Relaxed structures: F-43m ZnS(110) on F-43m BeS(110)

3 cells of ZnS(110) on 4 of BeS(110), with [1-1-2] along [1-10]; the film is strained by +4.6% and +4.6% in the plane and −2.8% along its normal. The learned potential PET-MAD placed the film on the substrate, for up to three pairs of terminations. DFT then relaxed up to 6 Å on each side of the interface, with the rest of the substrate held and the rest of the film rigid, and the same atoms of each slab alone.

The interface (44 Be, 74 S and 30 Zn atoms), relaxed in r2SCAN+rVV10:
148
Lattice="6.8798 0 0 0 9.7294 0 0 0 50.4" pbc="T T F"
S 1.717 3.59 7.175
S 5.157 3.59 7.175
S 1.717 8.455 7.175
S 5.157 8.455 7.175
Be 3.438 4.526 7.666
Be 6.877 4.526 7.666
Be 3.438 9.39 7.666
Be 6.877 9.39 7.666
Be 1.722 2.434 8.925
Be 5.162 2.434 8.925
Be 1.722 7.299 8.925
Be 5.162 7.299 8.925
S 0.002 1.22 8.983
S 3.441 1.22 8.983
S 0.002 6.085 8.983
S 3.441 6.085 8.983
S 1.72 3.641 10.681
S 5.16 3.641 10.681
Be 0.001 4.861 10.711
Be 3.441 4.861 10.711
S 1.72 8.506 10.681
S 5.16 8.506 10.681
Be 0.001 9.726 10.711
Be 3.441 9.726 10.711
S 0 1.216 12.405
S 3.44 1.216 12.405
Be 1.72 2.432 12.405
Be 5.16 2.432 12.405
S 0 6.081 12.405
S 3.44 6.081 12.405
Be 1.72 7.297 12.405
Be 5.16 7.297 12.405
Be 0 0 14.124
Be 3.44 0 14.124
S 1.72 3.649 14.124
S 5.16 3.649 14.124
Be 0 4.865 14.124
Be 3.44 4.865 14.124
S 1.72 8.513 14.124
S 5.16 8.513 14.124
S 0 1.216 15.844
S 3.44 1.216 15.844
Be 1.72 2.432 15.844
Be 5.16 2.432 15.844
S 0 6.081 15.844
S 3.44 6.081 15.844
Be 1.72 7.297 15.844
Be 5.16 7.297 15.844
Be 0 0 17.564
Be 3.44 0 17.564
S 1.72 3.649 17.564
S 5.16 3.649 17.564
Be 0 4.865 17.564
Be 3.44 4.865 17.564
S 1.72 8.513 17.564
S 5.16 8.513 17.564
S 0 1.216 19.284
S 3.44 1.216 19.284
Be 1.72 2.432 19.284
Be 5.16 2.432 19.284
S 0 6.081 19.284
S 3.44 6.081 19.284
Be 1.72 7.297 19.284
Be 5.16 7.297 19.284
S 1.728 3.652 21.001
S 5.159 3.699 20.959
Be 3.424 4.889 20.979
S 1.699 8.489 21.01
S 5.167 8.472 21.011
Be 3.44 9.688 20.995
Be 6.867 9.71 20.957
Be 0.022 4.894 21.059
S 6.84 1.286 22.621
Be 5.092 2.419 22.583
S 3.469 1.191 22.678
Be 1.748 2.408 22.715
S 3.408 6.143 22.715
Be 1.676 7.318 22.8
Be 5.218 7.265 22.783
S 0.019 6.009 22.895
Be 3.28 4.584 23.958
Be 6.832 9.525 23.96
S 4.981 3.577 24.299
S 1.76 8.804 24.346
Be 3.669 0.005 24.423
S 1.732 3.459 24.502
S 5.257 8.414 24.491
Be 6.836 4.479 24.594
S 3.917 0.806 26.499
Zn 4.329 3.107 26.58
S 6.444 4.284 26.782
S 2.007 6.976 26.769
Zn 1.949 9.259 26.806
Zn 6.775 6.472 27.222
S 0.624 0.744 28.31
Zn 5.233 9.709 28.308
Zn 0.848 3.163 28.374
S 3.079 3.918 28.41
Zn 3.091 6.27 28.602
S 5.226 7.348 28.572
Zn 1.836 9.664 30.235
S 4.109 0.742 30.252
Zn 4.214 3.116 30.297
S 6.465 3.972 30.263
Zn 6.498 6.378 30.345
S 1.831 7.252 30.339
S 0.689 0.745 32.127
Zn 0.735 3.145 32.128
S 2.982 3.988 32.127
Zn 3.029 6.388 32.128
S 5.275 7.231 32.127
Zn 5.322 9.631 32.128
S 4.129 0.745 33.972
Zn 4.175 3.145 33.973
S 6.422 3.988 33.972
Zn 6.468 6.388 33.973
S 1.835 7.231 33.972
Zn 1.882 9.631 33.973
S 0.689 0.745 35.817
Zn 0.735 3.145 35.818
S 2.982 3.988 35.817
Zn 3.029 6.388 35.818
S 5.275 7.231 35.817
Zn 5.322 9.631 35.818
S 4.129 0.745 37.662
Zn 4.175 3.145 37.663
S 6.422 3.988 37.662
Zn 6.468 6.388 37.663
S 1.835 7.231 37.662
Zn 1.882 9.631 37.663
S 0.703 0.736 39.518
Zn 0.745 3.14 39.482
S 2.996 3.979 39.518
Zn 3.038 6.384 39.482
S 5.289 7.223 39.518
Zn 5.331 9.627 39.482
S 4.134 0.742 41.358
Zn 4.187 3.138 41.418
S 6.427 3.985 41.358
Zn 6.481 6.382 41.418
S 1.841 7.228 41.358
Zn 1.894 9.625 41.418
Zn 1.057 2.915 42.735
Zn 3.351 6.158 42.735
Zn 5.644 9.401 42.735
S 0.733 0.712 43.251
S 3.026 3.955 43.251
S 5.319 7.199 43.251

The strained slab of F-43m ZnS(110) alone (30 S and 30 Zn atoms), relaxed in r2SCAN+rVV10:
60
Lattice="6.8798 0 0 0 9.7294 0 0 0 30.24" pbc="T T F"
S 4.164 0.72 6.766
S 6.456 3.963 6.765
S 1.87 7.207 6.765
Zn 4.488 2.922 7.282
Zn 6.782 6.165 7.281
Zn 2.194 9.409 7.281
Zn 0.739 3.146 8.597
Zn 3.033 6.388 8.596
Zn 5.326 9.632 8.596
S 0.686 0.75 8.658
S 2.979 3.993 8.658
S 5.273 7.236 8.657
S 4.136 0.744 10.498
Zn 4.176 3.147 10.529
S 6.427 3.987 10.499
Zn 6.471 6.39 10.528
S 1.842 7.229 10.498
Zn 1.884 9.633 10.529
S 0.68 0.753 12.351
Zn 0.726 3.152 12.352
S 2.973 3.996 12.351
Zn 3.02 6.396 12.352
S 5.266 7.239 12.351
Zn 5.313 9.639 12.352
S 4.12 0.753 14.196
Zn 4.166 3.152 14.197
S 6.413 3.996 14.196
Zn 6.46 6.396 14.197
S 1.826 7.239 14.196
Zn 1.873 9.639 14.197
S 0.68 0.753 16.041
Zn 0.726 3.152 16.042
S 2.973 3.996 16.041
Zn 3.02 6.396 16.042
S 5.266 7.239 16.041
Zn 5.313 9.639 16.042
S 4.12 0.753 17.886
Zn 4.166 3.152 17.887
S 6.413 3.996 17.886
Zn 6.46 6.396 17.887
S 1.826 7.239 17.886
Zn 1.873 9.639 17.887
S 0.694 0.744 19.742
Zn 0.736 3.148 19.706
S 2.987 3.987 19.742
Zn 3.029 6.391 19.706
S 5.281 7.23 19.742
Zn 5.322 9.634 19.706
S 4.125 0.75 21.582
Zn 4.178 3.146 21.642
S 6.419 3.993 21.582
Zn 6.472 6.389 21.642
S 1.832 7.236 21.582
Zn 1.885 9.632 21.642
Zn 1.048 2.922 22.959
Zn 3.342 6.165 22.959
Zn 5.635 9.409 22.959
S 0.724 0.72 23.475
S 3.017 3.963 23.475
S 5.31 7.206 23.475
